Relaxed structures: NaGaGeO4

In NaGaGeO4, one Ga atom in 5 was replaced by Al, Cd or Sn. All runs used one cell of 35 atoms, in which the atoms and the lattice relaxed.

Al substituting for Ga in NaGaGeO4 (I-4), 1 in 5, relaxed in r2SCAN:
{"group": "I-4", "cell": {"a": 11.373, "c": 7.673}, "sites": [["Al", "2d", 0, 0.5, 0.75], ["Ga", "8g", 0.0995, 0.2008, 0.2513], ["Ge", "2a", 0, 0, 0], ["Ge", "8g", 0.1007, 0.6981, 0.5026], ["Na", "2b", 0, 0, 0.5], ["Na", "8g", 0.1003, 0.6989, 0.9929], ["O", "8g", 0.0081, 0.3705, 0.6277], ["O", "8g", 0.0339, 0.8114, 0.3833], ["O", "8g", 0.0651, 0.8879, 0.8762], ["O", "8g", 0.0858, 0.3349, 0.1216], ["O", "8g", 0.2141, 0.764, 0.6234]]}

Al substituting for Ga in NaGaGeO4 (I-4), 1 in 5, relaxed in PBEsol:
{"group": "I-4", "cell": {"a": 11.407, "c": 7.683}, "sites": [["Al", "2a", 0, 0, 0], ["Ga", "8g", 0.0997, 0.7006, 0.5012], ["Ge", "2c", 0, 0.5, 0.25], ["Ge", "8g", 0.1005, 0.1983, 0.7522], ["Na", "2d", 0, 0.5, 0.75], ["Na", "8g", 0.1002, 0.1988, 0.2443], ["O", "8g", 0.0088, 0.8702, 0.8775], ["O", "8g", 0.0342, 0.3122, 0.6324], ["O", "8g", 0.0647, 0.387, 0.1261], ["O", "8g", 0.0854, 0.8353, 0.3725], ["O", "8g", 0.2145, 0.2637, 0.8735]]}

Cd substituting for Ga in NaGaGeO4 (I-4), 1 in 5, spin-polarized, relaxed in r2SCAN:
{"group": "I-4", "cell": {"a": 11.196, "c": 8.202}, "sites": [["Cd", "2d", 0, 0.5, 0.75], ["Ga", "8g", 0.1143, 0.1854, 0.2496], ["Ge", "2a", 0, 0, 0], ["Ge", "8g", 0.0904, 0.7054, 0.4712], ["Na", "2b", 0, 0, 0.5], ["Na", "8g", 0.0962, 0.705, 0.0663], ["O", "8g", 0.0289, 0.3663, 0.5668], ["O", "8g", 0.0313, 0.8252, 0.3561], ["O", "8g", 0.06, 0.8781, 0.8921], ["O", "8g", 0.1048, 0.3341, 0.1561], ["O", "8g", 0.196, 0.7613, 0.6087]]}

Cd substituting for Ga in NaGaGeO4 (I-4), 1 in 5, spin-polarized, relaxed in PBEsol:
{"group": "I-4", "cell": {"a": 11.265, "c": 8.167}, "sites": [["Cd", "2c", 0, 0.5, 0.25], ["Ga", "8g", 0.1131, 0.8137, 0.7495], ["Ge", "2b", 0, 0, 0.5], ["Ge", "8g", 0.0913, 0.2944, 0.9727], ["Na", "2a", 0, 0, 0], ["Na", "8g", 0.096, 0.2968, 0.5622], ["O", "8g", 0.0276, 0.6345, 0.0702], ["O", "8g", 0.032, 0.1748, 0.8564], ["O", "8g", 0.0599, 0.122, 0.3911], ["O", "8g", 0.1033, 0.6655, 0.6551], ["O", "8g", 0.1984, 0.2379, 0.1089]]}

Sn substituting for Ga in NaGaGeO4 (I-4), 1 in 5, spin-polarized, relaxed in r2SCAN:
{"group": "I-4", "cell": {"a": 11.316, "c": 8.004}, "sites": [["Ga", "8g", 0.111, 0.6893, 0.4971], ["Ge", "2c", 0, 0.5, 0.25], ["Ge", "8g", 0.0923, 0.2064, 0.7277], ["Na", "2d", 0, 0.5, 0.75], ["Na", "8g", 0.0978, 0.2034, 0.3097], ["O", "8g", 0.0251, 0.8619, 0.8352], ["O", "8g", 0.0326, 0.3222, 0.6064], ["O", "8g", 0.0614, 0.3797, 0.1408], ["O", "8g", 0.1016, 0.8361, 0.399], ["O", "8g", 0.2004, 0.264, 0.8606], ["Sn", "2a", 0, 0, 0]]}

Sn substituting for Ga in NaGaGeO4 (I-4), 1 in 5, spin-polarized, relaxed in PBEsol:
{"group": "I-4", "cell": {"a": 11.384, "c": 7.966}, "sites": [["Ga", "8g", 0.1099, 0.6903, 0.4971], ["Ge", "2c", 0, 0.5, 0.25], ["Ge", "8g", 0.0932, 0.2062, 0.7295], ["Na", "2d", 0, 0.5, 0.75], ["Na", "8g", 0.098, 0.2035, 0.3059], ["O", "8g", 0.0246, 0.8615, 0.8392], ["O", "8g", 0.0331, 0.3219, 0.6075], ["O", "8g", 0.0614, 0.3797, 0.1396], ["O", "8g", 0.0998, 0.8366, 0.3974], ["O", "8g", 0.2023, 0.2638, 0.8622], ["Sn", "2a", 0, 0, 0]]}
